Relaxed structures from a DFT study of Cl at the Σ11 (332)[1-10] symmetric tilt grain boundary in fcc Cu

They can include metastable forms and reference structures, such as a clean host or a free molecule. Learned potentials proposed many of the starting structures, and made any amorphous part.

A periodic cell (ClCu247), relaxed in r2SCAN with the first 40 atoms held:
248
Lattice="10.1135 0 0 5.0567 11.8591 0 0 0 24.1077" pbc="T T T"
Cu 1.264 0.145 0.593
Cu 3.793 0.145 0.593
Cu 6.321 0.145 0.593
Cu 8.849 0.145 0.593
Cu 2.528 2.314 0.646
Cu 5.057 2.314 0.646
Cu 7.585 2.314 0.646
Cu 10.113 2.314 0.646
Cu 3.793 4.415 1.07
Cu 6.321 4.415 1.07
Cu 8.849 4.415 1.07
Cu 11.377 4.415 1.07
Cu 5.057 6.715 1.414
Cu 7.585 6.715 1.414
Cu 10.113 6.715 1.414
Cu 12.641 6.715 1.414
Cu 6.321 8.959 1.498
Cu 8.849 8.959 1.498
Cu 11.377 8.959 1.498
Cu 13.906 8.959 1.498
Cu 3.793 3.03 22.609
Cu 6.321 3.03 22.609
Cu 8.849 3.03 22.609
Cu 11.377 3.03 22.609
Cu 2.528 0.786 22.694
Cu 5.057 0.786 22.694
Cu 7.585 0.786 22.694
Cu 10.113 0.786 22.694
Cu 6.321 10.344 23.037
Cu 8.849 10.344 23.037
Cu 11.377 10.344 23.037
Cu 13.906 10.344 23.037
Cu 3.793 6.074 23.515
Cu 6.321 6.074 23.515
Cu 8.849 6.074 23.515
Cu 11.377 6.074 23.515
Cu 5.057 8.244 23.462
Cu 7.585 8.244 23.462
Cu 10.113 8.244 23.462
Cu 12.641 8.244 23.462
Cu 5.056 10.945 2.359
Cu 7.584 10.944 2.359
Cu 10.113 10.942 2.357
Cu 12.641 10.942 2.357
Cu 1.263 1.297 2.697
Cu 3.791 1.296 2.699
Cu 6.319 1.295 2.697
Cu 8.847 1.296 2.698
Cu 2.527 3.435 2.982
Cu 5.054 3.435 2.981
Cu 7.584 3.435 2.981
Cu 10.112 3.436 2.981
Cu 3.79 5.635 3.291
Cu 6.32 5.635 3.289
Cu 8.849 5.634 3.29
Cu 11.377 5.636 3.289
Cu 5.056 7.866 3.574
Cu 7.584 7.867 3.574
Cu 10.114 7.868 3.574
Cu 12.641 7.868 3.574
Cu 6.319 9.916 4.166
Cu 8.848 9.92 4.169
Cu 11.376 9.923 4.175
Cu 13.903 9.92 4.169
Cu 2.525 0.209 4.614
Cu 5.055 0.208 4.614
Cu 7.582 0.208 4.613
Cu 10.11 0.209 4.613
Cu 1.263 2.387 4.921
Cu 3.789 2.384 4.922
Cu 6.319 2.386 4.915
Cu 8.85 2.385 4.919
Cu 2.526 4.565 5.204
Cu 5.056 4.566 5.202
Cu 7.585 4.566 5.201
Cu 10.115 4.565 5.203
Cu 3.794 6.76 5.505
Cu 6.322 6.755 5.505
Cu 8.849 6.759 5.503
Cu 11.379 6.76 5.505
Cu 5.053 8.871 6.004
Cu 7.587 8.871 6.003
Cu 10.114 8.875 6.007
Cu 12.64 8.874 6.008
Cu 6.319 10.966 6.508
Cu 8.852 10.976 6.527
Cu 11.377 10.977 6.537
Cu 13.901 10.976 6.528
Cu 2.525 1.304 6.847
Cu 5.058 1.309 6.843
Cu 7.585 1.31 6.841
Cu 10.116 1.304 6.845
Cu 3.798 3.497 7.127
Cu 6.322 3.495 7.129
Cu 8.847 3.499 7.124
Cu 11.38 3.495 7.138
Cu 2.532 5.674 7.42
Cu 5.056 5.667 7.426
Cu 7.587 5.667 7.425
Cu 10.112 5.674 7.419
Cu 3.79 7.822 7.836
Cu 6.321 7.819 7.825
Cu 8.851 7.822 7.835
Cu 11.377 7.822 7.833
Cu 5.054 9.851 8.455
Cu 7.582 9.851 8.453
Cu 10.111 9.863 8.477
Cu 12.639 9.862 8.479
Cu 1.261 0.2 8.738
Cu 3.784 0.239 8.758
Cu 6.32 0.249 8.754
Cu 8.854 0.238 8.758
Cu 2.544 2.447 9.037
Cu 10.098 2.448 9.033
Cu 5.061 2.466 9.06
Cu 7.583 2.466 9.059
Cu 11.376 4.613 9.348
Cu 3.789 4.604 9.361
Cu 6.32 4.606 9.358
Cu 8.851 4.603 9.359
Cu 5.06 6.82 9.646
Cu 7.58 6.819 9.645
Cu 10.116 6.817 9.65
Cu 12.637 6.818 9.651
Cu 3.776 8.725 10.618
Cu 8.86 8.725 10.62
Cu 6.318 8.755 10.597
Cu 11.375 8.784 10.573
Cu 5.017 10.931 10.613
Cu 7.622 10.934 10.612
Cu 10.118 11.028 10.634
Cu 12.636 11.027 10.634
Cu 3.878 1.483 10.961
Cu 6.324 1.513 10.983
Cu 8.77 1.484 10.962
Cl 1.265 1.793 11.408
Cu 5.073 3.625 11.435
Cu 7.569 3.625 11.435
Cu 2.614 3.712 11.439
Cu 10.028 3.712 11.439
Cu 3.808 5.838 11.455
Cu 6.322 5.815 11.451
Cu 8.836 5.838 11.455
Cu 11.379 5.818 11.455
Cu 6.319 11.659 12.59
Cu 8.863 11.669 12.632
Cu 11.377 11.7 12.633
Cu 13.891 11.67 12.633
Cu 5.054 9.535 12.721
Cu 7.584 9.536 12.721
Cu 10.123 9.529 12.715
Cu 12.631 9.529 12.715
Cu 6.317 7.445 13.146
Cu 11.374 7.443 13.152
Cu 3.792 7.458 13.153
Cu 8.842 7.458 13.152
Cu 2.536 5.196 13.486
Cu 5.061 5.177 13.476
Cu 7.581 5.176 13.477
Cu 10.106 5.195 13.487
Cu 6.322 2.941 13.597
Cu 8.836 2.963 13.649
Cu 3.808 2.965 13.653
Cu 11.377 3.022 13.804
Cu 2.532 0.903 14.408
Cu 5.051 0.925 14.387
Cu 7.589 0.925 14.387
Cu 10.108 0.904 14.406
Cu 6.32 10.579 14.744
Cu 8.849 10.567 14.76
Cu 11.377 10.572 14.753
Cu 13.905 10.567 14.761
Cu 5.059 8.431 15.06
Cu 7.579 8.431 15.06
Cu 10.111 8.432 15.057
Cu 12.641 8.431 15.057
Cu 3.798 6.241 15.376
Cu 6.319 6.236 15.374
Cu 8.841 6.242 15.376
Cu 11.376 6.243 15.378
Cu 2.543 4.042 15.694
Cu 5.066 4.024 15.67
Cu 7.575 4.025 15.67
Cu 10.097 4.042 15.693
Cu 1.264 1.949 16.224
Cu 6.321 1.946 16.213
Cu 3.792 1.95 16.221
Cu 8.849 1.951 16.22
Cu 5.058 11.655 16.672
Cu 7.586 11.655 16.674
Cu 10.113 11.66 16.661
Cu 12.644 11.66 16.661
Cu 6.322 9.481 16.977
Cu 8.85 9.477 16.984
Cu 11.38 9.477 16.981
Cu 13.908 9.476 16.983
Cu 5.058 7.297 17.286
Cu 7.583 7.297 17.286
Cu 10.111 7.295 17.285
Cu 12.643 7.294 17.285
Cu 3.797 5.106 17.605
Cu 6.322 5.109 17.605
Cu 8.846 5.107 17.605
Cu 11.378 5.107 17.609
Cu 2.529 2.981 18.081
Cu 5.058 2.979 18.074
Cu 7.584 2.98 18.074
Cu 10.113 2.981 18.081
Cu 1.263 0.875 18.585
Cu 3.792 0.874 18.584
Cu 6.32 0.874 18.581
Cu 8.848 0.874 18.584
Cu 5.057 10.54 18.902
Cu 7.586 10.54 18.903
Cu 10.113 10.543 18.895
Cu 12.642 10.542 18.895
Cu 3.791 8.359 19.2
Cu 6.319 8.362 19.196
Cu 8.847 8.359 19.199
Cu 11.376 8.358 19.198
Cu 5.054 6.178 19.514
Cu 7.583 6.178 19.514
Cu 10.111 6.177 19.514
Cu 12.64 6.177 19.514
Cu 3.793 4.014 19.926
Cu 6.319 4.014 19.922
Cu 8.847 4.014 19.925
Cu 11.377 4.014 19.929
Cu 2.528 1.961 20.532
Cu 5.056 1.962 20.53
Cu 7.584 1.962 20.53
Cu 10.112 1.962 20.531
Cu 6.321 11.592 20.81
Cu 8.85 11.592 20.811
Cu 11.378 11.592 20.808
Cu 13.906 11.592 20.81
Cu 5.056 9.392 21.127
Cu 7.585 9.391 21.127
Cu 10.113 9.394 21.123
Cu 12.641 9.394 21.123
Cu 3.791 7.25 21.421
Cu 6.32 7.249 21.418
Cu 8.848 7.25 21.421
Cu 11.376 7.249 21.421
Cu 2.529 5.019 21.75
Cu 5.057 5.019 21.748
Cu 7.584 5.02 21.747
Cu 10.112 5.02 21.749

A periodic cell (ClCu247), relaxed in r2SCAN with the first 40 atoms held:
248
Lattice="10.1135 0 0 5.0567 11.8591 0 0 0 24.1077" pbc="T T T"
Cu 1.264 0.145 0.593
Cu 3.793 0.145 0.593
Cu 6.321 0.145 0.593
Cu 8.849 0.145 0.593
Cu 2.528 2.314 0.646
Cu 5.057 2.314 0.646
Cu 7.585 2.314 0.646
Cu 10.113 2.314 0.646
Cu 3.793 4.415 1.07
Cu 6.321 4.415 1.07
Cu 8.849 4.415 1.07
Cu 11.377 4.415 1.07
Cu 5.057 6.715 1.414
Cu 7.585 6.715 1.414
Cu 10.113 6.715 1.414
Cu 12.641 6.715 1.414
Cu 6.321 8.959 1.498
Cu 8.849 8.959 1.498
Cu 11.377 8.959 1.498
Cu 13.906 8.959 1.498
Cu 3.793 3.03 22.609
Cu 6.321 3.03 22.609
Cu 8.849 3.03 22.609
Cu 11.377 3.03 22.609
Cu 2.528 0.786 22.694
Cu 5.057 0.786 22.694
Cu 7.585 0.786 22.694
Cu 10.113 0.786 22.694
Cu 6.321 10.344 23.037
Cu 8.849 10.344 23.037
Cu 11.377 10.344 23.037
Cu 13.906 10.344 23.037
Cu 3.793 6.074 23.515
Cu 6.321 6.074 23.515
Cu 8.849 6.074 23.515
Cu 11.377 6.074 23.515
Cu 5.057 8.244 23.462
Cu 7.585 8.244 23.462
Cu 10.113 8.244 23.462
Cu 12.641 8.244 23.462
Cu 5.057 10.947 2.357
Cu 7.584 10.947 2.356
Cu 10.113 10.947 2.355
Cu 12.642 10.947 2.355
Cu 1.264 1.313 2.686
Cu 3.792 1.311 2.69
Cu 6.321 1.313 2.69
Cu 8.849 1.312 2.689
Cu 2.528 3.452 2.981
Cu 5.056 3.454 2.983
Cu 7.585 3.454 2.983
Cu 10.112 3.452 2.981
Cu 11.377 5.646 3.284
Cu 3.793 5.65 3.295
Cu 6.321 5.651 3.298
Cu 8.848 5.651 3.294
Cu 5.058 7.88 3.577
Cu 7.583 7.881 3.576
Cu 10.111 7.883 3.572
Cu 12.643 7.882 3.574
Cu 6.32 9.935 4.176
Cu 8.846 9.936 4.171
Cu 11.377 9.936 4.169
Cu 13.908 9.936 4.173
Cu 2.523 0.235 4.594
Cu 5.055 0.236 4.595
Cu 7.586 0.237 4.595
Cu 10.118 0.236 4.594
Cu 1.264 2.411 4.909
Cu 3.792 2.413 4.912
Cu 6.321 2.416 4.913
Cu 8.849 2.413 4.913
Cu 2.528 4.591 5.204
Cu 5.056 4.593 5.212
Cu 7.585 4.594 5.212
Cu 10.113 4.591 5.204
Cu 3.795 6.785 5.519
Cu 6.322 6.783 5.522
Cu 8.847 6.786 5.518
Cu 11.377 6.78 5.488
Cu 5.059 8.894 6.021
Cu 7.583 8.895 6.019
Cu 10.108 8.902 6.005
Cu 12.646 8.902 6.008
Cu 6.321 11.011 6.517
Cu 8.837 11.024 6.492
Cu 11.378 11.024 6.493
Cu 13.918 11.023 6.493
Cu 2.527 1.343 6.828
Cu 5.056 1.347 6.83
Cu 7.585 1.347 6.83
Cu 10.113 1.343 6.828
Cu 3.793 3.524 7.131
Cu 6.321 3.526 7.133
Cu 8.849 3.524 7.131
Cu 11.378 3.513 7.125
Cu 2.524 5.695 7.42
Cu 5.055 5.707 7.443
Cu 7.585 5.706 7.444
Cu 10.115 5.694 7.421
Cu 11.376 7.842 7.801
Cu 3.782 7.871 7.872
Cu 6.321 7.855 7.868
Cu 8.857 7.871 7.872
Cu 5.057 9.924 8.45
Cu 7.585 9.923 8.45
Cu 10.107 9.957 8.394
Cu 12.646 9.956 8.396
Cu 1.262 0.281 8.742
Cu 3.784 0.285 8.734
Cu 6.318 0.28 8.738
Cu 8.853 0.287 8.735
Cu 2.529 2.467 9.06
Cu 5.057 2.479 9.065
Cu 7.584 2.479 9.065
Cu 10.11 2.467 9.06
Cu 3.793 4.608 9.361
Cu 6.318 4.625 9.358
Cu 8.842 4.606 9.362
Cu 11.374 4.591 9.35
Cu 10.095 6.759 9.635
Cu 12.654 6.759 9.634
Cu 5.051 6.84 9.699
Cu 7.586 6.839 9.698
Cu 6.316 8.839 10.538
Cu 3.834 8.882 10.464
Cu 8.799 8.88 10.472
Cu 5.057 11.085 10.633
Cu 7.58 11.083 10.633
Cu 10.09 11.143 10.617
Cu 12.66 11.147 10.617
Cu 1.266 1.503 10.978
Cu 3.787 1.519 10.988
Cu 6.322 1.506 10.982
Cu 8.858 1.519 10.99
Cl 11.388 8.475 11.005
Cu 2.534 3.593 11.412
Cu 5.063 3.601 11.411
Cu 7.576 3.601 11.41
Cu 10.105 3.592 11.411
Cu 11.376 5.694 11.482
Cu 3.797 5.764 11.474
Cu 6.32 5.777 11.469
Cu 8.842 5.764 11.474
Cu 6.318 11.704 12.647
Cu 8.841 11.707 12.648
Cu 11.376 11.71 12.648
Cu 13.91 11.708 12.649
Cu 5.056 9.522 12.687
Cu 7.58 9.522 12.686
Cu 10.062 9.567 12.82
Cu 12.688 9.569 12.825
Cu 6.317 7.429 13.139
Cu 3.814 7.404 13.179
Cu 8.822 7.407 13.175
Cu 11.373 7.345 13.26
Cu 6.321 2.876 13.55
Cu 2.539 5.121 13.487
Cu 5.062 5.122 13.478
Cu 7.577 5.122 13.479
Cu 10.099 5.12 13.488
Cu 1.263 2.892 13.559
Cu 3.794 2.881 13.551
Cu 8.846 2.88 13.55
Cu 2.524 0.907 14.423
Cu 5.052 0.903 14.426
Cu 7.586 0.902 14.427
Cu 10.115 0.907 14.424
Cu 6.318 10.547 14.752
Cu 8.835 10.554 14.773
Cu 11.374 10.555 14.781
Cu 13.914 10.554 14.775
Cu 5.06 8.407 15.057
Cu 7.576 8.407 15.056
Cu 10.103 8.399 15.084
Cu 12.647 8.397 15.085
Cu 3.794 6.188 15.38
Cu 6.32 6.199 15.362
Cu 8.845 6.19 15.378
Cu 11.376 6.169 15.402
Cu 2.53 3.954 15.646
Cu 5.058 3.962 15.641
Cu 7.585 3.962 15.641
Cu 10.112 3.953 15.646
Cu 3.792 1.91 16.25
Cu 6.32 1.911 16.246
Cu 1.264 1.91 16.252
Cu 8.849 1.909 16.251
Cu 5.058 11.623 16.677
Cu 7.584 11.623 16.677
Cu 10.112 11.624 16.684
Cu 12.641 11.623 16.684
Cu 6.321 9.449 16.984
Cu 8.846 9.446 16.992
Cu 11.378 9.444 16.999
Cu 13.909 9.445 16.994
Cu 5.055 7.262 17.276
Cu 7.585 7.262 17.275
Cu 10.113 7.257 17.291
Cu 12.641 7.256 17.293
Cu 3.793 5.062 17.59
Cu 6.321 5.067 17.582
Cu 8.851 5.063 17.59
Cu 11.379 5.056 17.598
Cu 2.528 2.951 18.092
Cu 5.056 2.955 18.087
Cu 7.583 2.955 18.087
Cu 10.112 2.952 18.092
Cu 1.262 0.844 18.595
Cu 3.79 0.845 18.597
Cu 6.318 0.847 18.597
Cu 8.847 0.845 18.598
Cu 5.056 10.515 18.907
Cu 7.583 10.514 18.907
Cu 10.111 10.514 18.909
Cu 12.641 10.514 18.91
Cu 3.79 8.331 19.201
Cu 6.318 8.332 19.193
Cu 8.847 8.331 19.2
Cu 11.376 8.331 19.205
Cu 10.113 6.148 19.508
Cu 12.64 6.148 19.509
Cu 5.055 6.151 19.501
Cu 7.584 6.151 19.5
Cu 3.792 3.997 19.931
Cu 6.319 3.999 19.928
Cu 8.847 3.997 19.931
Cu 11.377 3.994 19.934
Cu 2.527 1.945 20.533
Cu 5.054 1.947 20.534
Cu 7.583 1.947 20.533
Cu 10.111 1.945 20.533
Cu 6.321 11.575 20.817
Cu 8.849 11.575 20.817
Cu 11.378 11.576 20.816
Cu 13.906 11.575 20.817
Cu 5.058 9.375 21.127
Cu 7.584 9.375 21.127
Cu 10.113 9.375 21.13
Cu 12.642 9.376 21.13
Cu 3.793 7.233 21.416
Cu 6.322 7.233 21.413
Cu 8.85 7.232 21.415
Cu 11.378 7.233 21.418
Cu 5.057 5.014 21.748
Cu 7.585 5.014 21.748
Cu 2.529 5.013 21.752
Cu 10.113 5.012 21.751

A periodic cell (ClCu247), relaxed in r2SCAN with the first 40 atoms held:
248
Lattice="10.1135 0 0 5.0567 11.8591 0 0 0 24.1077" pbc="T T T"
Cu 1.264 0.145 0.593
Cu 3.793 0.145 0.593
Cu 6.321 0.145 0.593
Cu 8.849 0.145 0.593
Cu 2.528 2.314 0.646
Cu 5.057 2.314 0.646
Cu 7.585 2.314 0.646
Cu 10.113 2.314 0.646
Cu 3.793 4.415 1.07
Cu 6.321 4.415 1.07
Cu 8.849 4.415 1.07
Cu 11.377 4.415 1.07
Cu 5.057 6.715 1.414
Cu 7.585 6.715 1.414
Cu 10.113 6.715 1.414
Cu 12.641 6.715 1.414
Cu 6.321 8.959 1.498
Cu 8.849 8.959 1.498
Cu 11.377 8.959 1.498
Cu 13.906 8.959 1.498
Cu 3.793 3.03 22.609
Cu 6.321 3.03 22.609
Cu 8.849 3.03 22.609
Cu 11.377 3.03 22.609
Cu 2.528 0.786 22.694
Cu 5.057 0.786 22.694
Cu 7.585 0.786 22.694
Cu 10.113 0.786 22.694
Cu 6.321 10.344 23.037
Cu 8.849 10.344 23.037
Cu 11.377 10.344 23.037
Cu 13.906 10.344 23.037
Cu 3.793 6.074 23.515
Cu 6.321 6.074 23.515
Cu 8.849 6.074 23.515
Cu 11.377 6.074 23.515
Cu 5.057 8.244 23.462
Cu 7.585 8.244 23.462
Cu 10.113 8.244 23.462
Cu 12.641 8.244 23.462
Cu 5.056 10.938 2.351
Cu 7.584 10.939 2.355
Cu 10.112 10.941 2.36
Cu 12.641 10.939 2.356
Cu 1.264 1.301 2.688
Cu 3.792 1.299 2.693
Cu 6.318 1.298 2.693
Cu 8.847 1.301 2.687
Cu 2.529 3.441 2.977
Cu 5.055 3.44 2.977
Cu 7.582 3.441 2.977
Cu 10.112 3.442 2.975
Cu 3.791 5.639 3.289
Cu 6.321 5.639 3.289
Cu 8.849 5.64 3.289
Cu 11.376 5.64 3.29
Cu 5.056 7.864 3.573
Cu 7.586 7.863 3.578
Cu 10.113 7.868 3.579
Cu 12.64 7.865 3.578
Cu 6.318 9.911 4.168
Cu 8.847 9.918 4.177
Cu 11.377 9.918 4.177
Cu 13.905 9.912 4.169
Cu 2.526 0.21 4.596
Cu 5.054 0.211 4.608
Cu 7.582 0.21 4.596
Cu 10.11 0.206 4.581
Cu 1.263 2.394 4.9
Cu 3.793 2.393 4.908
Cu 6.317 2.393 4.908
Cu 8.845 2.393 4.9
Cu 2.528 4.574 5.198
Cu 5.057 4.575 5.196
Cu 7.585 4.574 5.196
Cu 10.113 4.574 5.197
Cu 3.797 6.76 5.511
Cu 6.318 6.759 5.51
Cu 8.852 6.761 5.514
Cu 11.378 6.762 5.515
Cu 5.057 8.86 6.016
Cu 7.586 8.865 6.015
Cu 10.114 8.874 6.021
Cu 12.641 8.866 6.017
Cu 6.321 10.967 6.493
Cu 8.846 10.982 6.52
Cu 11.379 10.982 6.52
Cu 13.905 10.969 6.496
Cu 2.532 1.315 6.815
Cu 5.057 1.318 6.832
Cu 7.582 1.315 6.816
Cu 10.113 1.3 6.783
Cu 3.8 3.504 7.116
Cu 6.32 3.504 7.115
Cu 8.847 3.504 7.106
Cu 11.385 3.504 7.107
Cu 2.539 5.681 7.421
Cu 5.059 5.671 7.44
Cu 7.578 5.681 7.419
Cu 10.116 5.678 7.427
Cu 3.789 7.816 7.863
Cu 6.323 7.816 7.862
Cu 8.853 7.823 7.863
Cu 11.375 7.824 7.865
Cu 5.056 9.856 8.448
Cu 7.585 9.867 8.451
Cu 10.112 9.882 8.461
Cu 12.639 9.869 8.453
Cu 1.26 0.214 8.684
Cu 8.85 0.216 8.689
Cu 3.789 0.253 8.738
Cu 6.32 0.253 8.739
Cu 10.115 2.435 8.957
Cu 2.533 2.47 9.028
Cu 5.059 2.46 9.045
Cu 7.584 2.469 9.03
Cu 8.844 4.61 9.323
Cu 11.384 4.611 9.325
Cu 3.792 4.594 9.361
Cu 6.323 4.594 9.36
Cu 5.054 6.803 9.687
Cu 7.587 6.8 9.683
Cu 10.111 6.798 9.69
Cu 12.636 6.802 9.686
Cu 8.849 8.799 10.539
Cu 11.372 8.8 10.537
Cu 3.787 8.779 10.553
Cu 6.321 8.776 10.556
Cu 5.055 11.001 10.614
Cu 7.59 11.013 10.618
Cu 10.112 11.044 10.624
Cu 12.634 11.017 10.62
Cu 1.327 1.345 10.821
Cu 8.795 1.352 10.83
Cu 3.808 1.487 10.95
Cu 6.313 1.487 10.952
Cu 2.57 3.59 11.401
Cu 5.055 3.582 11.438
Cu 7.541 3.592 11.405
Cu 3.787 5.759 11.472
Cu 6.322 5.76 11.47
Cu 8.847 5.761 11.465
Cu 11.375 5.764 11.467
Cl 10.137 2.994 11.91
Cu 6.321 11.654 12.63
Cu 8.842 11.7 12.624
Cu 11.38 11.698 12.625
Cu 13.903 11.655 12.631
Cu 5.055 9.513 12.694
Cu 7.594 9.511 12.691
Cu 10.112 9.532 12.689
Cu 12.631 9.511 12.689
Cu 3.793 7.431 13.132
Cu 6.315 7.431 13.132
Cu 8.847 7.43 13.123
Cu 11.375 7.43 13.125
Cu 2.531 5.165 13.495
Cu 5.056 5.153 13.49
Cu 7.58 5.162 13.494
Cu 3.795 2.921 13.609
Cu 6.319 2.921 13.604
Cu 10.111 5.253 13.55
Cu 1.312 2.98 13.913
Cu 8.801 2.981 13.897
Cu 2.526 0.882 14.406
Cu 5.056 0.904 14.395
Cu 7.586 0.884 14.405
Cu 10.112 0.851 14.444
Cu 8.85 10.55 14.741
Cu 11.375 10.55 14.742
Cu 6.322 10.541 14.752
Cu 13.902 10.541 14.753
Cu 5.055 8.415 15.048
Cu 7.584 8.413 15.04
Cu 10.112 8.413 15.042
Cu 12.64 8.412 15.04
Cu 3.802 6.234 15.379
Cu 6.309 6.234 15.378
Cu 8.828 6.237 15.397
Cu 11.394 6.236 15.398
Cu 2.552 4.043 15.727
Cu 5.057 4.01 15.674
Cu 7.561 4.041 15.721
Cu 10.111 4.063 15.763
Cu 1.264 1.935 16.25
Cu 3.793 1.935 16.223
Cu 6.321 1.935 16.222
Cu 8.85 1.937 16.247
Cu 5.058 11.63 16.687
Cu 7.588 11.639 16.667
Cu 10.115 11.643 16.653
Cu 12.642 11.639 16.666
Cu 6.324 9.462 16.978
Cu 8.852 9.463 16.973
Cu 11.379 9.463 16.973
Cu 13.905 9.461 16.979
Cu 5.056 7.293 17.291
Cu 7.58 7.291 17.288
Cu 10.113 7.286 17.287
Cu 12.646 7.29 17.288
Cu 3.799 5.107 17.618
Cu 6.317 5.107 17.617
Cu 8.842 5.111 17.645
Cu 11.384 5.11 17.645
Cu 2.533 2.974 18.095
Cu 5.056 2.975 18.078
Cu 7.581 2.975 18.091
Cu 10.114 2.976 18.106
Cu 1.265 0.863 18.589
Cu 3.793 0.863 18.58
Cu 6.319 0.864 18.579
Cu 8.847 0.864 18.588
Cu 5.057 10.527 18.905
Cu 7.586 10.532 18.898
Cu 10.114 10.534 18.889
Cu 12.642 10.532 18.898
Cu 3.789 8.354 19.201
Cu 6.32 8.354 19.201
Cu 8.847 8.354 19.198
Cu 11.375 8.354 19.198
Cu 5.055 6.176 19.52
Cu 7.58 6.179 19.527
Cu 10.112 6.179 19.531
Cu 12.644 6.179 19.528
Cu 3.794 4.011 19.935
Cu 6.318 4.011 19.933
Cu 8.846 4.01 19.943
Cu 11.379 4.009 19.945
Cu 2.529 1.954 20.532
Cu 5.055 1.955 20.527
Cu 7.582 1.955 20.53
Cu 10.113 1.954 20.535
Cu 6.321 11.587 20.811
Cu 8.85 11.587 20.808
Cu 11.378 11.587 20.808
Cu 13.907 11.587 20.811
Cu 5.056 9.388 21.128
Cu 7.584 9.39 21.125
Cu 10.112 9.393 21.122
Cu 12.641 9.392 21.125
Cu 3.794 7.251 21.425
Cu 6.319 7.251 21.425
Cu 8.848 7.252 21.426
Cu 11.378 7.252 21.426
Cu 2.53 5.02 21.755
Cu 5.057 5.02 21.753
Cu 7.583 5.02 21.755
Cu 10.113 5.02 21.756
